Relaxed point defects in InAgSiSe4 (I-4)

Each is one defect in a periodic cell, named by the atoms that it adds and removes. Nearby atoms may have rearranged, and its site needn't be the most stable one. Unless it was free, the lattice is the bulk crystal's, which may come from another functional.

Al in place of one Si atom (Ag8AlIn8Se32Si7, charge +1), relaxed in r2SCAN:
56
Lattice="-12.2338 0 0 0 -12.2338 0 -6.1169 -6.1169 10.3204" pbc="T T T"
In -6.11 -6.084 0.031
Ag -9.138 -3.135 0.047
Ag -3.106 -3.006 0.037
In -6.123 -0.024 0.038
Se -11.33 -10.001 0.972
Se -0.914 -8.338 0.985
Se -4.698 -4.497 1.539
Se -7.522 -1.647 1.52
Se -1.419 -1.602 1.528
Se -4.722 -10.666 1.576
Se -7.505 -7.693 1.559
Se -10.82 -4.536 1.55
Si -6.115 -9.175 2.615
Si -12.232 -3.056 2.594
Si -6.11 -3.065 2.622
Al -12.222 -9.177 3.108
Se -10.779 -13.868 3.639
Se -4.683 -13.882 3.704
Se -7.581 -10.575 3.679
Se -4.654 -7.768 3.676
Se -13.68 -4.466 3.661
Se -7.554 -4.469 3.704
Se -13.806 -10.676 3.829
Se -10.642 -7.673 3.829
In -15.295 -15.291 5.183
In -9.175 -15.281 5.171
Ag -12.17 -12.24 5.189
Ag -6.126 -12.219 5.169
Ag -12.299 -6.131 5.188
Ag -6.112 -6.133 5.17
In -9.097 -9.173 5.276
In -3.13 -9.175 5.264
Se -10.622 -4.668 6.628
Se -13.839 -13.694 6.651
Se -7.759 -13.684 6.686
Se -10.551 -10.807 6.699
Se -4.509 -10.797 6.724
Se -13.918 -7.552 6.707
Se -7.715 -7.564 6.747
Se -4.476 -4.675 6.681
Si -15.223 -12.208 7.686
Si -9.234 -6.137 7.684
Si -9.166 -12.266 7.774
Si -15.298 -6.087 7.777
Se -7.818 -16.939 8.723
Se -16.651 -13.625 8.732
Se -13.814 -10.807 8.811
Se -10.648 -7.525 8.818
Se -13.825 -16.944 8.851
Se -10.641 -13.64 8.853
Se -7.783 -10.851 8.924
Se -16.674 -7.488 8.95
Ag -9.386 -15.438 10.227
Ag -15.084 -15.147 10.216
In -18.2 -12.167 10.195
In -6.284 -6.176 10.188

Al in place of one Si atom (Ag16AlIn16Se64Si15, charge -1), relaxed in r2SCAN:
112
Lattice="0 -12.2338 -10.3204 -12.2338 0 -10.3204 12.2338 0 -10.3204" pbc="T T T"
Se -1.533 -10.65 -27.295
Ag -0.055 -12.203 -25.811
In -3.049 -9.249 -25.802
Se -4.492 -10.795 -24.256
Se 1.666 -10.798 -24.336
Se -1.67 -7.56 -24.334
Si 3.053 -12.226 -23.235
Si 9.187 -12.232 -23.207
Si -3.055 -6.132 -23.232
Se -7.735 -10.848 -22.15
Se -1.635 -10.844 -22.129
Se 4.493 -10.832 -22.138
Se -4.495 -7.524 -22.132
Se 1.63 -7.513 -22.127
Se -1.623 -4.725 -22.137
In -12.165 -12.224 -20.63
In 6.115 -12.228 -20.639
Ag -3.065 -9.183 -20.644
Ag 3.065 -9.176 -20.648
In -6.119 -6.128 -20.638
In 0.005 -6.117 -20.639
Se 1.4 -10.613 -19.155
Se 7.518 -10.585 -19.178
Se -7.522 -7.77 -19.175
Se -4.716 -4.494 -19.156
Se -1.378 -1.637 -19.18
Se -10.757 -10.708 -19.14
Se -4.713 -10.624 -19.144
Se -1.401 -7.742 -19.15
Se 4.71 -7.732 -19.142
Se 1.411 -4.504 -19.139
Si -6.116 -9.18 -18.059
Si -0.001 -9.179 -18.061
Si 6.113 -9.177 -18.059
Al 12.233 -9.176 -18.059
Si -0.004 -3.066 -18.062
Si 6.115 -3.062 -18.055
Se -1.438 -10.577 -16.967
Se 4.672 -10.589 -16.98
Se -4.674 -7.767 -16.984
Se 1.436 -7.779 -16.969
Se -10.703 -7.699 -16.979
Se -7.56 -4.469 -16.987
Se -1.45 -4.465 -16.975
Se 4.68 -4.465 -16.964
Se -4.678 -1.651 -16.988
Se -7.544 -10.552 -16.935
Se 7.542 -7.803 -16.938
Se 1.407 -1.66 -16.945
Ag -6.117 -12.228 -15.479
Ag 6.14 -12.222 -15.491
In -3.063 -9.171 -15.478
In 3.061 -9.186 -15.477
In -9.191 -9.108 -15.484
Ag -12.192 -6.162 -15.49
Ag -6.145 -6.138 -15.493
Ag -0.005 -6.114 -15.492
Ag 6.118 -6.127 -15.48
In -9.177 -3.072 -15.483
In -3.065 -3.053 -15.482
In 3.049 -3.063 -15.478
Se -4.453 -10.799 -13.981
Se 1.662 -10.81 -13.99
Se 4.452 -7.553 -13.985
Se -1.665 -7.544 -13.993
Se -10.566 -4.678 -13.968
Se -4.479 -4.683 -14.014
Se 1.65 -4.685 -13.983
Se 7.774 -4.681 -13.984
Se -7.761 -1.44 -14.018
Se -1.674 -1.447 -13.969
Se 4.458 -1.44 -13.989
Se -7.745 -7.562 -13.938
Si -9.156 -6.111 -12.889
Si -3.07 -6.1 -12.91
Si 3.044 -6.124 -12.887
Si -9.169 -0.025 -12.909
Si -3.084 -0.014 -12.888
Se -1.618 -4.69 -11.862
Se -10.62 -1.433 -11.857
Se -1.615 -10.847 -11.787
Se -4.501 -7.508 -11.826
Se 1.613 -7.506 -11.783
Se -7.737 -4.704 -11.783
Se 4.496 -4.719 -11.814
Se -4.502 -1.419 -11.779
Se 1.621 -1.396 -11.814
Se 7.736 -1.401 -11.811
Ag 3.01 -9.227 -10.325
Ag -3.009 -9.133 -10.323
In -6.108 -6.119 -10.313
In -0.074 -6.131 -10.31
Ag -3.043 -3.086 -10.321
Ag 3.055 -3.06 -10.333
Ag 9.18 -3.062 -10.334
Ag -9.19 -3.039 -10.32
In -6.132 -0.005 -10.311
In -0.009 -0.007 -10.319
Se 1.375 -4.483 -8.865
Se -1.481 -7.644 -8.815
Se -4.708 -4.499 -8.813
Se -7.531 -1.62 -8.806
Se -1.414 -1.616 -8.814
Se 4.712 -1.623 -8.831
Si 0.001 -3.058 -7.742
Si 6.115 -3.06 -7.744
Se 1.446 -1.655 -6.658
Se -1.411 -4.462 -6.623
Se -4.684 -1.658 -6.645
In -3.053 -3.061 -5.158
Ag 0.002 -0.009 -5.17
Se -1.654 -1.436 -3.666
